Relaxed structures from a DFT study of Al(CH2CHCH2)Cl2 adsorbed on Al/Ir-terminated IrAl(110)

They can include metastable forms and reference structures, such as a clean host or a free molecule. Learned potentials proposed many of the starting structures, and made any amorphous part.

A slab (Al33C3Cl2H5Ir32), relaxed in rev-vdW-DF2 with the first 32 atoms held:
75
Lattice="10.4141 0 0 -3.4714 9.8185 0 0 0 22.5" pbc="T T F"
Ir 0.868 1.227 6
Al 3.471 1.227 6
Ir 6.075 1.227 6
Al 8.678 1.227 6
Al 0 3.682 6
Ir 2.603 3.682 6
Al 5.207 3.682 6
Ir 7.81 3.682 6
Ir -0.868 6.136 6
Al 1.736 6.136 6
Ir 4.339 6.136 6
Al 6.943 6.136 6
Al -1.736 8.591 6
Ir 0.868 8.591 6
Al 3.471 8.591 6
Ir 6.075 8.591 6
Al 0 0 8.126
Ir 2.603 0 8.126
Al 5.207 0 8.126
Ir 7.81 0 8.126
Ir -0.868 2.455 8.126
Al 1.736 2.455 8.126
Ir 4.339 2.455 8.126
Al 6.943 2.455 8.126
Al -1.736 4.909 8.126
Ir 0.868 4.909 8.126
Al 3.471 4.909 8.126
Ir 6.075 4.909 8.126
Ir -2.603 7.364 8.126
Al 0 7.364 8.126
Ir 2.603 7.364 8.126
Al 5.207 7.364 8.126
Ir 0.867 1.225 10.197
Ir 6.049 1.25 10.224
Ir 2.638 3.655 10.222
Ir 7.808 3.69 10.2
Ir -0.867 6.133 10.19
Ir 4.314 6.155 10.215
Ir 0.888 8.571 10.218
Ir 6.056 8.611 10.193
Al 3.468 1.219 10.31
Al 8.685 1.246 10.264
Al 0 3.679 10.257
Al 5.212 3.689 10.301
Al 1.724 6.123 10.293
Al 6.943 6.153 10.262
Al -1.748 8.582 10.251
Al 3.466 8.593 10.293
Ir 7.798 0.003 12.323
Ir -0.859 2.469 12.277
Ir 0.846 4.858 12.271
Ir 6.088 4.968 12.273
Ir -2.599 7.377 12.275
Ir -0.917 9.757 12.271
Al 5.17 0.02 12.432
Ir 4.355 2.461 12.449
Al 6.973 2.467 12.443
Al 3.46 4.913 12.403
Ir 2.575 7.374 12.373
Al 1.72 2.418 12.462
Al -0.034 7.312 12.502
Al 5.258 7.411 12.491
Al -1.739 4.928 12.551
Al 6.901 9.809 12.584
C 5.057 2.094 14.572
C 3.806 2.792 14.562
Al 3.525 9.568 14.66
H 5.923 2.737 14.798
H 4.297 0.091 14.89
H 2.926 2.237 14.907
H 3.8 3.844 14.867
Cl 2.842 7.356 14.878
C 5.217 0.68 15.065
Cl 8.393 0.097 16.25
H 5.34 0.717 16.168

A slab (Al33C3Cl2H5Ir32), relaxed in rev-vdW-DF2 with the first 32 atoms held:
75
Lattice="10.4141 0 0 -3.4714 9.8185 0 0 0 22.5" pbc="T T F"
Ir 0.868 1.227 6
Al 3.471 1.227 6
Ir 6.075 1.227 6
Al 8.678 1.227 6
Al 0 3.682 6
Ir 2.603 3.682 6
Al 5.207 3.682 6
Ir 7.81 3.682 6
Ir -0.868 6.136 6
Al 1.736 6.136 6
Ir 4.339 6.136 6
Al 6.943 6.136 6
Al -1.736 8.591 6
Ir 0.868 8.591 6
Al 3.471 8.591 6
Ir 6.075 8.591 6
Al 0 0 8.126
Ir 2.603 0 8.126
Al 5.207 0 8.126
Ir 7.81 0 8.126
Ir -0.868 2.455 8.126
Al 1.736 2.455 8.126
Ir 4.339 2.455 8.126
Al 6.943 2.455 8.126
Al -1.736 4.909 8.126
Ir 0.868 4.909 8.126
Al 3.471 4.909 8.126
Ir 6.075 4.909 8.126
Ir -2.603 7.364 8.126
Al 0 7.364 8.126
Ir 2.603 7.364 8.126
Al 5.207 7.364 8.126
Ir 0.863 1.223 10.19
Ir 6.048 1.247 10.21
Ir 2.593 3.695 10.246
Ir 7.799 3.696 10.201
Ir -0.832 6.106 10.227
Ir 4.349 6.132 10.21
Ir 0.859 8.595 10.187
Al 3.48 8.607 10.24
Ir 6.076 8.593 10.196
Al 3.459 1.224 10.281
Al 8.669 1.225 10.261
Al -0.004 3.675 10.3
Al 5.2 3.687 10.303
Al 1.742 6.141 10.298
Al 6.951 6.148 10.269
Al -1.743 8.578 10.255
Ir 2.636 7.442 12.245
Ir 7.791 0.004 12.271
Ir 9.525 2.413 12.276
Ir 4.303 2.451 12.35
Ir -2.592 7.365 12.27
Ir -0.905 9.779 12.268
Al 1.7 2.404 12.409
Ir 0.873 4.917 12.439
Ir 6.06 4.894 12.357
Al 5.192 0.001 12.475
Al 6.968 2.457 12.479
Al 8.64 4.896 12.475
Al 3.452 4.991 12.53
Al 0.006 7.376 12.453
Al 5.235 7.376 12.521
Al 6.909 9.791 12.558
C 1.739 4.509 14.496
Al 5.072 4.528 14.602
C 0.489 5.204 14.586
H 1.701 3.437 14.742
Cl 4.571 2.308 14.875
H -0.383 4.642 14.934
C 3.057 5.147 14.874
H 0.514 6.238 14.943
H 2.969 6.248 14.865
H 3.239 4.862 15.933
Cl 6.093 5.195 16.356

A slab (Al33C3Cl2H5Ir32), relaxed in rev-vdW-DF2 with the first 32 atoms held:
75
Lattice="10.4141 0 0 -3.4714 9.8185 0 0 0 22.5" pbc="T T F"
Ir 0.868 1.227 6
Al 3.471 1.227 6
Ir 6.075 1.227 6
Al 8.678 1.227 6
Al 0 3.682 6
Ir 2.603 3.682 6
Al 5.207 3.682 6
Ir 7.81 3.682 6
Ir -0.868 6.136 6
Al 1.736 6.136 6
Ir 4.339 6.136 6
Al 6.943 6.136 6
Al -1.736 8.591 6
Ir 0.868 8.591 6
Al 3.471 8.591 6
Ir 6.075 8.591 6
Al 0 0 8.126
Ir 2.603 0 8.126
Al 5.207 0 8.126
Ir 7.81 0 8.126
Ir -0.868 2.455 8.126
Al 1.736 2.455 8.126
Ir 4.339 2.455 8.126
Al 6.943 2.455 8.126
Al -1.736 4.909 8.126
Ir 0.868 4.909 8.126
Al 3.471 4.909 8.126
Ir 6.075 4.909 8.126
Ir -2.603 7.364 8.126
Al 0 7.364 8.126
Ir 2.603 7.364 8.126
Al 5.207 7.364 8.126
Ir 0.871 1.224 10.197
Ir 6.082 1.223 10.189
Ir 2.582 3.69 10.192
Ir 7.805 3.68 10.198
Ir -0.896 6.152 10.213
Ir 4.318 6.155 10.222
Ir 0.892 8.584 10.213
Ir 6.113 8.56 10.231
Al 3.476 1.244 10.252
Al 8.68 1.222 10.259
Al -0.014 3.662 10.261
Al 5.195 3.678 10.265
Al 1.743 6.141 10.281
Al 6.943 6.13 10.315
Al -1.733 8.596 10.308
Al 3.483 8.598 10.304
Ir 7.857 0.023 12.279
Ir 2.661 0.055 12.268
Ir 4.341 2.443 12.275
Ir 9.541 2.432 12.275
Ir 0.862 4.902 12.3
Ir 6.055 4.861 12.284
Al 8.685 4.87 12.449
Ir 2.642 7.313 12.375
Al -0.004 7.366 12.358
Al 5.225 7.361 12.448
Al 0.042 0.029 12.451
Al 5.258 0.033 12.482
Al 3.459 4.834 12.524
Ir -2.56 7.346 12.481
Al 6.938 2.436 12.553
Al 1.745 2.485 12.587
C 7.26 7.581 14.598
Al 0.635 5.414 14.711
C -1.755 7.304 14.681
Cl 2.003 7.363 14.836
H -1.128 8.202 14.781
H 6.58 6.795 14.947
H 6.922 8.591 14.856
H 8.538 5.235 15.297
C -1.165 6.085 15.323
Cl 1.536 4.051 16.108
H -1.013 6.334 16.393

A slab (Al33C3Cl2H5Ir32), relaxed in rev-vdW-DF2 with the first 32 atoms held:
75
Lattice="10.4141 0 0 -3.4714 9.8185 0 0 0 22.5" pbc="T T F"
Ir 0.868 1.227 6
Al 3.471 1.227 6
Ir 6.075 1.227 6
Al 8.678 1.227 6
Al 0 3.682 6
Ir 2.603 3.682 6
Al 5.207 3.682 6
Ir 7.81 3.682 6
Ir -0.868 6.136 6
Al 1.736 6.136 6
Ir 4.339 6.136 6
Al 6.943 6.136 6
Al -1.736 8.591 6
Ir 0.868 8.591 6
Al 3.471 8.591 6
Ir 6.075 8.591 6
Al 0 0 8.126
Ir 2.603 0 8.126
Al 5.207 0 8.126
Ir 7.81 0 8.126
Ir -0.868 2.455 8.126
Al 1.736 2.455 8.126
Ir 4.339 2.455 8.126
Al 6.943 2.455 8.126
Al -1.736 4.909 8.126
Ir 0.868 4.909 8.126
Al 3.471 4.909 8.126
Ir 6.075 4.909 8.126
Ir -2.603 7.364 8.126
Al 0 7.364 8.126
Ir 2.603 7.364 8.126
Al 5.207 7.364 8.126
Ir 0.868 1.229 10.191
Al 3.476 1.231 10.249
Ir 6.07 1.23 10.201
Ir 2.596 3.683 10.196
Ir 7.773 3.702 10.203
Ir 4.331 6.135 10.214
Ir -0.909 6.167 10.223
Ir 0.896 8.578 10.211
Ir 6.112 8.578 10.223
Al 8.672 1.241 10.253
Al -0.027 3.67 10.257
Al 5.191 3.67 10.279
Al 1.731 6.127 10.264
Al 6.942 6.148 10.318
Al -1.726 8.605 10.302
Al 3.475 8.6 10.299
Ir 0.803 4.886 12.235
Ir 2.633 0.069 12.266
Ir 7.837 0.058 12.276
Ir 4.303 2.433 12.279
Ir 9.509 2.443 12.28
Ir 2.503 7.363 12.329
Ir 6.023 4.923 12.351
Al -0.03 7.393 12.412
Al 5.187 7.415 12.357
Al 5.234 0.023 12.537
Al 0.017 0.054 12.483
Al 1.689 2.46 12.547
Al 3.44 4.855 12.491
Al 8.621 4.862 12.463
Ir -2.591 7.417 12.466
Al 6.914 2.494 12.581
C -1.831 7.068 14.524
Cl 3.038 6.248 14.57
C 7.398 7.86 14.642
Al 5.55 5.491 14.698
H -0.872 7.549 14.76
H -2.827 8.93 14.826
H -1.875 6.033 14.886
H 5.318 8.012 15.17
C 6.161 7.306 15.298
Cl 5.345 4.027 16.243
H 6.34 7.264 16.391
